Relaxed point defects in CdMg5Sn6As12 (I-4)

Each is one defect in a periodic cell, named by the atoms that it adds and removes. Nearby atoms may have rearranged, and its site needn't be the most stable one. Unless it was free, the lattice is the bulk crystal's, which may come from another functional.

One As vacancy (As47Cd4Mg20Sn24, charge +1), relaxed in r2SCAN:
95
Lattice="0 12.1716 0 12.1716 6.0858 0 3.0429 -3.0429 -17.9386" pbc="T T T"
Sn 6.103 6.101 -17.898
Sn 12.135 6.097 -17.913
Cd 9.111 9.094 -17.923
Sn 12.173 12.151 -17.925
Sn 6.016 -0.122 -17.829
As 13.71 7.615 -16.452
As 7.58 1.481 -16.436
As 4.578 4.542 -16.427
As 10.613 4.564 -16.402
As 7.508 7.706 -16.372
As 10.68 10.607 -16.416
As 13.659 13.682 -16.346
Mg 2.994 -0.014 -14.972
Mg 9.08 6.14 -14.972
Sn 5.888 9.316 -15.045
Mg 9.149 12.164 -14.968
Sn 6.113 3.036 -14.92
Sn 12.129 3.058 -14.876
Mg 3.072 6.063 -14.947
Sn 12.208 9.123 -14.886
As 4.522 1.464 -13.507
As 7.677 4.565 -13.454
As 10.6 7.61 -13.457
As 4.467 7.666 -13.475
As 7.611 10.63 -13.518
As 13.775 4.524 -13.439
As 13.778 10.638 -13.422
As 10.575 13.694 -13.425
Sn 6.083 6.121 -12.04
Sn 12.187 6.097 -11.999
Sn 6.104 12.151 -11.995
Sn 12.177 12.168 -11.987
Mg 3.063 2.988 -11.932
Mg 9.125 3.053 -11.887
Mg 3.052 9.113 -11.859
Mg 9.104 9.125 -11.949
As 7.607 1.486 -10.463
As 4.565 4.594 -10.515
As 10.669 4.605 -10.463
As 7.602 7.581 -10.476
As 13.703 7.566 -10.45
As 10.624 10.685 -10.484
As 4.568 10.693 -10.441
As 13.687 13.643 -10.436
Mg 3.045 -0.003 -8.952
Sn 6.086 3.056 -8.993
Mg 3.068 6.065 -8.987
Mg 9.135 6.098 -8.992
Sn 6.09 9.127 -8.965
Sn 12.163 9.138 -8.991
Mg 9.129 12.174 -8.97
Sn 12.173 15.215 -8.96
As 4.533 1.541 -7.494
As 1.551 4.576 -7.501
As 7.646 4.573 -7.5
As 4.542 7.591 -7.483
As 10.62 7.613 -7.497
As 1.567 10.633 -7.469
As 7.649 10.649 -7.48
As 10.609 13.698 -7.473
Mg 12.178 6.091 -6.059
Mg 6.089 12.181 -6.053
Sn 3.042 3.059 -5.958
Mg 6.108 6.088 -6.032
Mg 12.182 12.185 -6.039
Sn 9.117 3.054 -5.939
Sn 3.06 9.109 -5.934
Sn 9.141 9.13 -5.945
As 1.529 1.452 -4.51
As 4.563 4.646 -4.484
As 10.656 4.652 -4.498
As 1.53 7.529 -4.459
As 7.631 7.535 -4.477
As 4.582 10.715 -4.5
As 10.66 10.731 -4.491
As 7.586 13.633 -4.479
Sn 12.201 9.149 -3.054
Sn 6.071 3.062 -3.013
Sn 6.104 9.134 -3.035
Mg 3.086 12.209 -2.975
Mg 9.137 12.192 -2.956
Sn 12.183 15.239 -3.041
Mg 3.073 6.088 -2.911
Mg 9.164 6.103 -2.932
As 1.541 4.501 -1.478
As 7.62 4.55 -1.506
As 4.589 7.644 -1.485
As 10.687 7.676 -1.48
As 1.567 10.662 -1.517
As 7.603 10.655 -1.51
As 4.574 13.702 -1.47
As 10.681 13.726 -1.517
Cd 11.986 18.07 -0.135
Cd 0.028 6.086 -0.046
Cd 6.094 6.062 -0.019

One As vacancy (As47Cd4Mg20Sn24, charge -1), relaxed in r2SCAN:
95
Lattice="0 12.1716 0 12.1716 6.0858 0 3.0429 -3.0429 -17.9386" pbc="T T T"
Cd 9.097 3.022 -17.902
Sn 6.094 6.138 -17.858
Sn 12.166 6.133 -17.89
Cd 9.005 9.131 -17.873
Sn 12.164 12.174 -17.926
Sn 5.713 -0.092 -17.786
As 7.533 1.46 -16.501
As 4.578 4.532 -16.42
As 10.618 4.592 -16.406
As 13.825 7.511 -16.384
As 10.708 10.58 -16.416
As 13.678 13.702 -16.355
As 7.377 7.799 -16.283
Mg 3.399 -0.328 -15.213
Mg 9.026 6.179 -15.004
Mg 9.073 12.124 -15.015
Sn 6.14 3.005 -14.937
Sn 12.141 3.074 -14.879
Mg 3.08 6.06 -14.933
Sn 12.255 9.069 -14.902
Sn 5.602 9.353 -14.901
As 4.518 1.406 -13.564
As 7.695 4.544 -13.457
As 13.857 4.549 -13.522
As 10.609 7.594 -13.468
As 7.603 10.56 -13.52
As 10.567 13.662 -13.469
As 13.785 10.618 -13.431
As 4.471 7.518 -13.337
Sn 12.236 6.076 -12.054
Mg 3.093 2.952 -11.971
Sn 6.094 6.033 -11.979
Mg 9.095 9.11 -11.951
Sn 6.141 12.142 -12.033
Sn 12.168 12.149 -12.007
Mg 9.145 3.029 -11.91
Mg 3.029 9.085 -11.877
As 7.621 1.474 -10.464
As 4.577 4.515 -10.469
As 10.697 4.598 -10.501
As 7.62 7.542 -10.457
As 13.714 7.565 -10.472
As 4.578 10.69 -10.481
As 10.63 10.663 -10.481
As 13.67 13.632 -10.436
Mg 3.07 -0.001 -8.983
Sn 6.1 3.01 -8.958
Mg 3.072 6.051 -8.999
Mg 9.174 6.077 -8.992
Sn 6.091 9.123 -9
Sn 12.182 9.133 -8.994
Mg 9.141 12.165 -8.974
Sn 12.168 15.21 -8.964
As 4.537 1.51 -7.461
As 1.559 4.573 -7.487
As 7.669 4.562 -7.501
As 4.538 7.608 -7.499
As 10.635 7.613 -7.489
As 7.636 10.648 -7.497
As 1.566 10.662 -7.5
As 10.606 13.703 -7.468
Mg 6.12 6.1 -6.056
Mg 12.198 6.103 -6.042
Sn 9.131 9.139 -5.957
Sn 3.062 9.154 -5.956
Mg 6.108 12.175 -6.021
Mg 12.181 12.194 -6.033
Sn 3.057 3.062 -5.939
Sn 9.117 15.222 -5.915
As 1.528 1.478 -4.486
As 4.594 4.663 -4.507
As 10.661 4.662 -4.494
As 1.535 7.583 -4.496
As 7.619 7.558 -4.477
As 4.578 10.74 -4.478
As 10.623 10.754 -4.504
As 7.585 13.649 -4.451
Sn 12.214 9.23 -3.058
Sn 6.035 3.058 -2.966
Mg 3.101 6.166 -2.978
Sn 6.106 9.164 -3.002
Sn 12.188 15.256 -3.026
Mg 9.157 6.116 -2.934
Mg 9.127 12.21 -2.923
Mg 3.106 12.257 -2.929
As 1.559 4.647 -1.6
As 7.609 4.586 -1.498
As 4.589 7.681 -1.464
As 10.678 7.726 -1.514
As 1.563 10.687 -1.507
As 7.572 10.706 -1.451
As 10.685 13.742 -1.496
As 4.495 13.805 -1.39
Cd 11.988 5.968 -0.138
Cd 0.016 6.055 -0.031

One Mg vacancy (As48Cd4Mg19Sn24, charge -2), relaxed in r2SCAN:
95
Lattice="0 12.1716 0 12.1716 6.0858 0 3.0429 -3.0429 -17.9386" pbc="T T T"
Cd 3.048 9.113 -17.927
Cd 9.126 9.126 -17.925
As 4.576 -1.531 -16.413
As 7.593 1.542 -16.421
As 10.671 4.543 -16.416
As 4.56 4.567 -16.41
As 7.587 7.611 -16.41
As 13.685 7.622 -16.421
As 10.667 10.643 -16.41
As 13.694 13.682 -16.4
Mg 9.135 6.079 -14.96
Mg 9.118 12.174 -14.958
Mg 3.041 0.002 -14.949
Sn 6.062 3.036 -14.875
Sn 12.195 3.045 -14.867
Mg 3.044 6.082 -14.9
Sn 6.079 9.125 -14.867
Sn 12.178 9.129 -14.869
As 4.49 1.52 -13.405
As 7.658 4.565 -13.432
As 13.769 4.565 -13.402
As 10.585 7.608 -13.43
As 4.462 7.665 -13.373
As 7.67 10.645 -13.427
As 13.792 10.59 -13.373
As 10.593 13.69 -13.43
Sn 6.061 6.088 -11.961
Sn 12.194 12.169 -11.963
Mg 9.127 3.044 -11.885
Sn 12.23 6.152 -11.922
Mg 9.129 9.127 -11.882
Sn 6.027 12.103 -11.92
Mg 2.995 2.916 -11.749
Mg 3.091 9.254 -11.746
As 7.602 1.479 -10.476
As 10.657 4.605 -10.475
As 4.561 4.572 -10.434
As 7.589 7.581 -10.44
As 10.671 10.673 -10.44
As 13.695 13.683 -10.435
As 13.827 7.329 -10.202
As 4.43 10.929 -10.196
Mg 3.041 6.084 -8.951
Mg 9.127 6.08 -8.98
Sn 12.251 9.075 -9.021
Sn 6.008 9.178 -9.021
Mg 9.128 12.171 -8.981
Sn 6.041 2.958 -8.929
Sn 12.214 15.293 -8.926
As 4.3 1.378 -7.745
As 1.786 10.782 -7.741
As 7.628 4.544 -7.506
As 1.552 4.55 -7.47
As 4.534 7.617 -7.471
As 10.637 7.603 -7.508
As 7.622 10.646 -7.504
As 10.628 13.704 -7.508
Mg 12.287 6.034 -6.191
Mg 5.97 12.216 -6.192
Mg 6.088 6.08 -6.06
Mg 12.167 12.169 -6.059
Sn 3.109 2.977 -6.031
Sn 9.133 9.126 -5.991
Sn 2.979 9.187 -6.029
Sn 9.132 15.212 -5.973
As 10.699 4.655 -4.571
As 7.56 13.598 -4.574
As 1.525 1.442 -4.541
As 4.565 4.62 -4.519
As 1.525 7.54 -4.522
As 7.614 7.537 -4.513
As 4.564 10.725 -4.541
As 10.645 10.712 -4.507
Sn 6.09 3.034 -3.076
Sn 6.073 9.137 -3.079
Sn 12.183 9.11 -3.074
Sn 12.172 15.214 -3.081
Mg 3.044 6.08 -2.992
Mg 9.163 6.08 -3.004
Mg 3.045 12.171 -2.993
Mg 9.091 12.169 -3.005
As 10.647 13.703 -1.554
As 7.613 4.548 -1.546
As 1.505 4.552 -1.531
As 4.577 7.615 -1.532
As 10.672 7.611 -1.52
As 1.508 10.636 -1.533
As 7.584 10.633 -1.522
As 4.582 13.704 -1.524
Sn 3.042 3.044 -0.005
Cd 6.099 6.08 -0.017
Sn 3.039 9.124 -0.005
Sn 9.133 9.127 -0.005
Cd 12.163 12.185 -0.015
Sn 9.135 15.211 -0.004

One Mg vacancy (As48Cd4Mg19Sn24, charge -1, atomic moments summing to 0.5 μB), relaxed in r2SCAN:
95
Lattice="0 12.1716 0 12.1716 6.0858 0 3.0429 -3.0429 -17.9386" pbc="T T T"
Cd 3.046 9.113 -17.925
Cd 9.13 9.127 -17.926
Sn 12.171 12.171 -17.936
As 4.576 -1.525 -16.421
As 7.596 1.539 -16.422
As 10.667 4.547 -16.421
As 4.558 4.568 -16.407
As 7.589 7.618 -16.408
As 13.687 7.624 -16.423
As 10.655 10.643 -16.399
As 13.692 13.682 -16.398
Mg 3.04 0.002 -14.958
Mg 9.132 6.084 -14.961
Sn 6.069 3.046 -14.88
Sn 12.184 3.043 -14.878
Mg 3.04 6.083 -14.9
Sn 6.078 9.14 -14.874
Sn 12.177 9.128 -14.874
Mg 9.105 12.176 -14.942
As 4.476 1.532 -13.408
As 7.656 4.573 -13.427
As 13.751 4.578 -13.418
As 10.583 7.612 -13.432
As 4.472 7.668 -13.381
As 13.788 10.592 -13.376
As 7.628 10.666 -13.385
As 10.59 13.692 -13.43
Sn 6.058 6.094 -11.958
Sn 12.18 12.159 -11.973
Sn 6.018 0.005 -11.894
Mg 9.13 3.049 -11.891
Sn 12.222 6.157 -11.924
Mg 9.129 9.136 -11.886
Mg 3.017 9.211 -11.792
Mg 2.987 2.931 -11.749
As 7.611 1.5 -10.452
As 10.653 4.612 -10.479
As 4.56 4.576 -10.434
As 7.589 7.59 -10.445
As 10.669 10.67 -10.443
As 13.688 13.653 -10.434
As 13.833 7.322 -10.206
As 4.423 10.828 -10.226
Mg 9.121 6.082 -8.984
Sn 12.256 9.077 -9.037
Sn 6.043 9.158 -8.969
Mg 9.141 12.168 -8.981
Sn 12.203 15.274 -8.96
Sn 6.045 2.984 -8.921
Mg 3.043 6.077 -8.946
As 4.344 1.361 -7.746
As 1.771 10.769 -7.732
As 1.546 4.546 -7.472
As 7.633 4.556 -7.5
As 4.543 7.599 -7.467
As 10.636 7.607 -7.527
As 7.644 10.654 -7.487
As 10.637 13.707 -7.509
Mg 12.274 6.079 -6.182
Mg 5.989 12.209 -6.171
Sn 3.086 2.963 -6.05
Mg 12.167 12.172 -6.056
Mg 6.091 6.07 -6.046
Sn 9.145 9.118 -5.982
Sn 3.013 9.178 -6.024
Sn 9.132 15.212 -5.982
As 10.711 4.646 -4.58
As 7.572 13.603 -4.571
As 1.535 1.431 -4.531
As 4.554 4.593 -4.539
As 7.617 7.534 -4.512
As 1.526 7.55 -4.53
As 4.569 10.728 -4.53
As 10.649 10.709 -4.504
Sn 6.09 3.033 -3.078
Sn 6.079 9.133 -3.073
Sn 12.187 9.113 -3.071
Sn 12.175 15.214 -3.071
Mg 3.048 6.079 -3.005
Mg 9.174 6.087 -3.01
Mg 3.051 12.166 -2.975
Mg 9.093 12.171 -3.002
As 7.619 4.549 -1.553
As 1.507 4.559 -1.535
As 4.577 7.611 -1.532
As 10.678 7.61 -1.519
As 1.507 10.633 -1.522
As 7.587 10.634 -1.521
As 4.589 13.704 -1.521
As 10.643 13.703 -1.548
Sn 3.044 3.048 -0.013
Cd 6.103 6.081 -0.021
Sn 3.042 9.122 -0.003
Sn 9.136 9.129 -0.007
Cd 12.163 12.186 -0.016

One Cd vacancy (As48Cd3Mg20Sn24, charge -2), loosely relaxed in r2SCAN:
95
Lattice="0 12.1716 0 12.1716 6.0858 0 3.0429 -3.0429 -17.9386" pbc="T T T"
Sn 5.999 -0.058 -17.914
Cd 9.121 3.046 -17.929
Cd 9.139 9.126 -17.926
Sn 12.265 12.23 -17.91
As 4.415 -1.824 -16.736
As 13.847 13.988 -16.725
As 7.56 1.507 -16.443
As 10.657 4.548 -16.394
As 4.567 4.583 -16.441
As 7.607 7.621 -16.39
As 13.692 7.591 -16.441
As 10.699 10.666 -16.443
Mg 3.104 -0.148 -15.152
Mg 2.977 6.228 -15.143
Sn 12.241 2.985 -14.982
Mg 9.13 6.082 -14.968
Sn 6.019 9.184 -14.985
Mg 9.129 12.172 -14.994
Sn 6.062 3.042 -14.935
Sn 12.194 9.127 -14.933
As 4.462 1.461 -13.529
As 13.781 4.556 -13.483
As 4.48 7.617 -13.485
As 7.657 10.643 -13.473
As 13.789 10.709 -13.522
As 10.602 13.7 -13.471
As 7.66 4.542 -13.444
As 10.595 7.627 -13.447
Sn 6.076 -0.002 -12.027
Mg 3.045 3.046 -11.989
Sn 6.057 6.091 -12.032
Sn 12.199 6.082 -12.031
Sn 12.176 12.171 -12.019
Mg 9.146 3.035 -11.913
Mg 3.041 9.126 -11.917
Mg 9.112 9.134 -11.914
As 7.599 1.479 -10.468
As 4.55 4.584 -10.48
As 10.667 4.607 -10.47
As 7.59 7.565 -10.469
As 13.703 7.6 -10.488
As 4.56 10.69 -10.458
As 10.644 10.696 -10.462
As 13.699 13.647 -10.451
Mg 3.035 0.018 -8.981
Sn 6.084 3.044 -8.973
Mg 3.059 6.079 -8.952
Mg 9.131 6.087 -8.984
Sn 6.083 9.132 -8.968
Sn 12.175 9.139 -8.975
Mg 9.113 12.171 -8.952
Sn 12.173 15.21 -8.969
As 4.525 1.527 -7.478
As 1.557 4.567 -7.461
As 7.648 4.566 -7.485
As 4.551 7.61 -7.451
As 10.617 7.61 -7.492
As 1.556 10.656 -7.486
As 10.609 13.7 -7.469
As 7.622 10.647 -7.448
Mg 6.131 6.094 -5.996
Mg 12.17 6.09 -6.019
Mg 6.045 12.17 -5.995
Mg 12.168 12.178 -6.005
Sn 3.037 3.034 -5.906
Sn 3.04 9.138 -5.92
Sn 9.136 9.123 -5.918
Sn 9.135 15.233 -5.909
As 1.525 1.437 -4.459
As 4.578 4.641 -4.485
As 10.648 4.658 -4.459
As 1.511 7.567 -4.473
As 10.66 10.699 -4.471
As 7.599 13.625 -4.487
As 7.667 7.519 -4.416
As 4.51 10.741 -4.417
Sn 6.088 3.047 -3.007
Mg 3.047 6.103 -2.953
Sn 6.087 9.13 -3.011
Sn 12.119 9.06 -2.958
Sn 12.224 15.294 -2.955
Mg 9.124 12.16 -2.95
Mg 9.263 6.15 -2.791
Mg 2.911 12.111 -2.794
As 1.518 4.548 -1.544
As 7.611 4.558 -1.501
As 4.551 7.649 -1.491
As 7.621 10.611 -1.49
As 4.567 13.702 -1.504
As 10.659 13.713 -1.544
As 10.951 7.452 -1.214
As 1.225 10.817 -1.207
Sn 9.183 9.032 -0.028
Sn 2.992 9.229 -0.027
Cd 12.173 12.172 -0.023

One Cd vacancy (As48Cd3Mg20Sn24, charge -1, atomic moments summing to 0.5 μB), loosely relaxed in r2SCAN:
95
Lattice="0 12.1716 0 12.1716 6.0858 0 3.0429 -3.0429 -17.9386" pbc="T T T"
Sn 6.008 -0.058 -17.902
Cd 9.11 3.049 -17.929
Sn 12.22 6.007 -17.932
Sn 6.038 6.171 -17.935
Cd 9.148 9.122 -17.927
Sn 12.255 12.228 -17.898
As 4.422 -1.846 -16.764
As 13.84 14.012 -16.756
As 7.557 1.515 -16.439
As 10.662 4.534 -16.397
As 4.554 4.577 -16.438
As 7.6 7.635 -16.396
As 13.706 7.599 -16.436
As 10.702 10.658 -16.438
Mg 3.112 -0.158 -15.153
Mg 2.971 6.239 -15.146
Sn 12.248 2.983 -14.96
Mg 9.128 6.082 -14.969
Sn 6.013 9.185 -14.963
Mg 9.129 12.173 -14.994
Sn 6.056 3.042 -14.921
Sn 12.199 9.128 -14.919
As 4.459 1.455 -13.532
As 13.788 4.557 -13.482
As 4.473 7.616 -13.483
As 10.598 7.62 -13.452
As 7.653 10.649 -13.474
As 13.792 10.717 -13.525
As 10.606 13.694 -13.471
As 7.657 4.548 -13.45
Sn 6.073 0 -12.018
Mg 3.045 3.047 -11.991
Sn 6.056 6.091 -12.025
Sn 12.199 6.081 -12.024
Sn 12.179 12.169 -12.008
Mg 9.146 3.038 -11.916
Mg 3.041 9.126 -11.909
Mg 9.11 9.132 -11.917
As 7.601 1.483 -10.471
As 4.549 4.583 -10.481
As 10.669 4.603 -10.47
As 7.588 7.567 -10.471
As 13.704 7.602 -10.489
As 4.562 10.688 -10.454
As 10.643 10.691 -10.464
As 13.701 13.647 -10.447
Mg 3.035 0.019 -8.982
Sn 6.084 3.045 -8.973
Mg 3.06 6.079 -8.951
Mg 9.131 6.087 -8.988
Sn 6.084 9.131 -8.963
Sn 12.174 9.139 -8.973
Mg 9.112 12.17 -8.954
Sn 12.175 15.207 -8.965
As 4.526 1.527 -7.479
As 1.555 4.57 -7.461
As 7.648 4.567 -7.488
As 10.616 7.609 -7.494
As 1.557 10.656 -7.486
As 10.61 13.695 -7.468
As 4.553 7.608 -7.448
As 7.622 10.649 -7.447
Mg 6.134 6.095 -5.996
Mg 12.17 6.091 -6.027
Mg 6.043 12.17 -5.995
Mg 12.168 12.177 -5.997
Sn 3.041 3.04 -5.915
Sn 3.042 9.141 -5.924
Sn 9.135 9.122 -5.922
Sn 9.131 15.228 -5.916
As 1.532 1.437 -4.472
As 4.578 4.643 -4.486
As 10.642 4.658 -4.471
As 1.51 7.578 -4.467
As 10.662 10.687 -4.462
As 7.599 13.623 -4.488
As 7.665 7.522 -4.415
As 4.514 10.738 -4.416
Sn 6.087 3.046 -3.013
Mg 3.046 6.107 -2.958
Sn 6.087 9.129 -3.011
Sn 12.143 9.055 -2.96
Mg 9.125 12.158 -2.953
Sn 12.204 15.298 -2.959
Mg 9.245 6.129 -2.807
Mg 2.928 12.132 -2.809
As 1.528 4.545 -1.542
As 7.603 4.555 -1.496
As 4.543 7.652 -1.492
As 7.629 10.607 -1.491
As 4.575 13.703 -1.5
As 10.649 13.716 -1.543
As 10.907 7.46 -1.233
As 1.264 10.811 -1.227
Cd 12.172 12.172 -0.032

One Sn vacancy (As48Cd4Mg20Sn23, charge -4), relaxed in r2SCAN:
95
Lattice="0 12.1716 0 12.1716 6.0858 0 3.0429 -3.0429 -17.9386" pbc="T T T"
Sn 6.09 0 -17.921
Cd 3.13 3.213 -17.784
Cd 9.047 8.958 -17.791
As 4.877 4.737 -16.628
As 7.301 7.426 -16.645
As 10.608 4.536 -16.467
As 13.742 13.718 -16.47
As 4.574 -1.548 -16.41
As 7.603 1.551 -16.409
As 13.698 7.637 -16.444
As 10.647 10.62 -16.448
Mg 3.186 6.003 -15.135
Mg 8.98 6.157 -15.14
Mg 3.05 0.003 -14.989
Sn 12.175 3.041 -14.979
Sn 5.974 3.106 -14.996
Sn 6.201 9.053 -15.008
Mg 9.12 12.163 -14.99
Sn 12.169 9.126 -14.918
As 13.754 4.546 -13.455
As 7.673 4.551 -13.487
As 4.497 7.622 -13.493
As 10.535 7.584 -13.501
As 13.798 10.668 -13.499
As 10.591 13.707 -13.461
As 4.505 1.512 -13.439
As 7.67 10.646 -13.441
Sn 6.083 6.086 -12.061
Sn 6.086 -0.009 -12.01
Sn 12.145 6.087 -12.037
Sn 12.195 12.169 -12.034
Mg 3.047 3.044 -11.932
Mg 9.103 3.05 -11.927
Mg 3.068 9.116 -11.921
Mg 9.124 9.124 -11.924
As 7.598 1.486 -10.454
As 4.56 4.615 -10.478
As 10.641 4.596 -10.463
As 7.599 7.562 -10.47
As 13.69 7.566 -10.484
As 10.661 10.686 -10.476
As 13.699 13.659 -10.457
As 4.567 10.681 -10.442
Mg 3.034 0.002 -8.967
Sn 6.071 3.053 -8.981
Mg 3.055 6.087 -8.959
Mg 9.122 6.09 -8.968
Sn 6.086 9.116 -8.964
Sn 12.188 9.132 -8.982
Mg 9.135 12.172 -8.98
Sn 12.176 15.223 -8.964
As 4.523 1.532 -7.48
As 1.563 4.561 -7.473
As 7.622 4.569 -7.486
As 4.527 7.612 -7.459
As 10.637 7.611 -7.497
As 1.562 10.649 -7.463
As 7.655 10.646 -7.484
As 10.612 13.697 -7.481
Mg 6.083 6.083 -6.001
Mg 12.176 6.095 -6.007
Mg 6.068 12.154 -6.03
Mg 12.196 12.197 -6.018
Sn 3.047 3.046 -5.891
Sn 9.116 3.057 -5.929
Sn 3.049 9.133 -5.878
Sn 9.147 9.121 -5.928
As 10.641 4.63 -4.498
As 1.522 7.54 -4.452
As 7.624 7.547 -4.498
As 4.578 10.728 -4.456
As 10.671 10.728 -4.49
As 7.592 13.619 -4.495
As 1.555 1.423 -4.44
As 4.535 4.67 -4.434
Sn 6.062 3.038 -2.998
Sn 12.201 9.139 -2.994
Mg 9.132 6.088 -2.949
Sn 6.015 9.019 -2.949
Mg 9.135 12.178 -2.937
Sn 12.253 15.333 -2.949
Mg 3.123 6.234 -2.791
Mg 2.972 12.035 -2.803
As 1.499 4.607 -1.466
As 7.573 4.568 -1.488
As 10.689 7.609 -1.486
As 7.577 10.644 -1.539
As 4.595 13.656 -1.471
As 10.694 13.71 -1.534
As 4.393 7.935 -1.305
As 1.705 10.342 -1.312
Cd 5.908 6.178 -0.156
Cd 0.18 12.085 -0.155
Sn 9.109 9.137 -0.008
Sn 9.151 15.209 -0.012

One Sn vacancy (As48Cd4Mg20Sn23, charge -2, atomic moments summing to 1 μB), loosely relaxed in r2SCAN:
95
Lattice="0 12.1716 0 12.1716 6.0858 0 3.0429 -3.0429 -17.9386" pbc="T T T"
Sn 6.091 -0.003 -17.912
Cd 3.156 3.23 -17.889
Cd 9.026 8.923 -17.858
As 4.887 4.818 -16.553
As 7.238 7.331 -16.599
As 13.701 13.686 -16.459
As 4.599 -1.571 -16.395
As 7.58 1.578 -16.399
As 10.648 4.584 -16.45
As 13.748 7.676 -16.45
As 10.605 10.585 -16.444
Mg 3.156 6.063 -15.056
Mg 9.001 6.143 -15.082
Mg 3.053 0 -14.995
Sn 12.174 3.045 -14.959
Mg 9.121 12.177 -14.995
Sn 6.017 3.137 -14.927
Sn 6.173 9.024 -14.947
Sn 12.177 9.132 -14.916
As 13.752 4.56 -13.458
As 10.549 7.607 -13.489
As 7.679 10.642 -13.453
As 13.798 10.659 -13.481
As 10.595 13.704 -13.46
As 4.496 1.527 -13.448
As 7.696 4.558 -13.43
As 4.486 7.636 -13.425
Sn 6.092 -0.002 -12.021
Sn 6.089 6.092 -12.018
Sn 12.145 6.092 -12.028
Sn 12.2 12.177 -12.023
Mg 3.049 3.046 -11.909
Mg 9.128 3.04 -11.902
Mg 3.048 9.145 -11.892
Mg 9.135 9.139 -11.91
As 7.602 1.482 -10.46
As 4.569 4.61 -10.458
As 10.644 4.606 -10.455
As 7.61 7.575 -10.459
As 13.683 7.57 -10.478
As 10.668 10.698 -10.469
As 4.575 10.701 -10.449
As 13.699 13.663 -10.449
Mg 3.035 0.008 -8.976
Sn 6.084 3.046 -8.977
Mg 3.048 6.082 -8.959
Mg 9.123 6.092 -8.96
Sn 6.088 9.128 -8.971
Sn 12.18 9.131 -8.979
Mg 9.131 12.174 -8.983
Sn 12.172 15.223 -8.968
As 4.525 1.531 -7.489
As 1.56 4.551 -7.473
As 7.634 4.562 -7.481
As 4.531 7.612 -7.48
As 10.628 7.615 -7.486
As 7.655 10.648 -7.489
As 1.558 10.654 -7.481
As 10.605 13.701 -7.491
Mg 6.087 12.174 -6.053
Mg 6.079 6.077 -6.023
Mg 12.174 6.092 -6.022
Mg 12.162 12.169 -6.047
Sn 3.047 3.036 -5.907
Sn 3.045 9.132 -5.923
Sn 9.128 9.121 -5.929
Sn 9.128 15.224 -5.927
As 1.545 1.425 -4.454
As 4.549 4.647 -4.456
As 10.651 4.638 -4.489
As 1.5 7.528 -4.518
As 7.608 7.529 -4.494
As 4.584 10.736 -4.513
As 10.654 10.717 -4.48
As 7.601 13.621 -4.486
Sn 6.062 3.031 -3.005
Sn 5.998 9.05 -3.008
Sn 12.197 9.129 -3.012
Sn 12.271 15.301 -2.998
Mg 9.127 6.081 -2.943
Mg 3.069 6.192 -2.89
Mg 3.012 12.05 -2.863
Mg 9.126 12.171 -2.927
As 1.519 4.586 -1.486
As 7.528 4.601 -1.491
As 10.734 7.562 -1.495
As 7.587 10.596 -1.535
As 4.579 13.659 -1.473
As 10.675 13.746 -1.54
As 4.321 7.916 -1.397
As 1.784 10.313 -1.365
Cd 5.92 6.222 -0.062
Cd 0.185 12.045 -0.064
Sn 9.174 9.127 -0.014
Sn 9.093 15.212 -0.012

One Sn vacancy (As48Cd4Mg20Sn23, charge -3, atomic moments summing to 0.5 μB), loosely relaxed in r2SCAN:
95
Lattice="0 12.1716 0 12.1716 6.0858 0 3.0429 -3.0429 -17.9386" pbc="T T T"
Cd 3.115 3.211 -17.772
Cd 9.061 8.957 -17.778
As 4.868 4.716 -16.613
As 7.303 7.449 -16.63
As 13.727 13.689 -16.45
As 4.607 -1.551 -16.402
As 7.568 1.554 -16.401
As 10.623 4.568 -16.449
As 13.692 7.628 -16.447
As 10.653 10.627 -16.45
Mg 3.192 5.991 -15.113
Mg 8.969 6.17 -15.12
Mg 3.042 -0.006 -14.995
Sn 12.174 3.041 -14.967
Sn 5.953 3.104 -14.966
Sn 6.216 9.056 -14.974
Mg 9.126 12.172 -14.997
Sn 12.169 9.126 -14.914
As 7.668 4.546 -13.481
As 13.748 4.55 -13.455
As 4.5 7.623 -13.483
As 10.534 7.592 -13.494
As 13.8 10.66 -13.489
As 10.594 13.704 -13.46
As 4.488 1.498 -13.429
As 7.683 10.662 -13.432
Sn 6.085 6.086 -12.053
Sn 6.087 -0.005 -12.003
Sn 12.139 6.09 -12.034
Sn 12.198 12.165 -12.03
Mg 3.042 3.037 -11.916
Mg 9.105 3.049 -11.927
Mg 3.065 9.118 -11.922
Mg 9.129 9.13 -11.915
As 7.6 1.489 -10.452
As 4.567 4.611 -10.472
As 10.637 4.596 -10.463
As 7.603 7.562 -10.469
As 13.681 7.562 -10.475
As 10.661 10.691 -10.469
As 13.702 13.658 -10.461
As 4.568 10.683 -10.446
Mg 3.038 0.004 -8.972
Sn 6.083 3.057 -8.977
Mg 3.05 6.08 -8.966
Mg 9.123 6.09 -8.966
Sn 6.087 9.117 -8.973
Sn 12.177 9.127 -8.979
Mg 9.134 12.176 -8.981
Sn 12.176 15.22 -8.977
As 4.527 1.537 -7.487
As 1.559 4.553 -7.478
As 7.635 4.572 -7.473
As 4.53 7.607 -7.476
As 10.625 7.61 -7.484
As 1.558 10.649 -7.479
As 7.653 10.645 -7.493
As 10.614 13.701 -7.488
Mg 6.09 12.176 -6.051
Mg 6.08 6.087 -6.01
Mg 12.178 6.091 -6.016
Mg 12.175 12.174 -6.038
Sn 3.048 3.045 -5.903
Sn 3.049 9.132 -5.915
Sn 9.126 9.121 -5.926
Sn 9.138 15.23 -5.925
As 1.554 1.422 -4.454
As 10.665 4.633 -4.478
As 1.514 7.529 -4.501
As 7.6 7.546 -4.48
As 4.584 10.74 -4.507
As 10.661 10.715 -4.487
As 7.604 13.631 -4.492
As 4.536 4.67 -4.449
Sn 6.063 3.048 -3.009
Mg 9.131 6.089 -2.951
Sn 5.985 9.061 -2.971
Sn 12.202 9.127 -3.006
Sn 12.286 15.297 -2.966
Mg 9.137 12.179 -2.935
Mg 3.066 6.203 -2.839
Mg 3.031 12.066 -2.848
As 1.475 4.601 -1.468
As 7.535 4.616 -1.496
As 10.729 7.56 -1.495
As 7.585 10.63 -1.534
As 4.62 13.663 -1.471
As 10.688 13.727 -1.53
As 4.302 7.944 -1.34
As 1.805 10.332 -1.338
Cd 5.902 6.202 -0.054
Cd 0.188 12.056 -0.054
Sn 3.046 3.044 -0.004
Sn 9.136 9.115 -0.025
Sn 9.126 15.231 -0.025
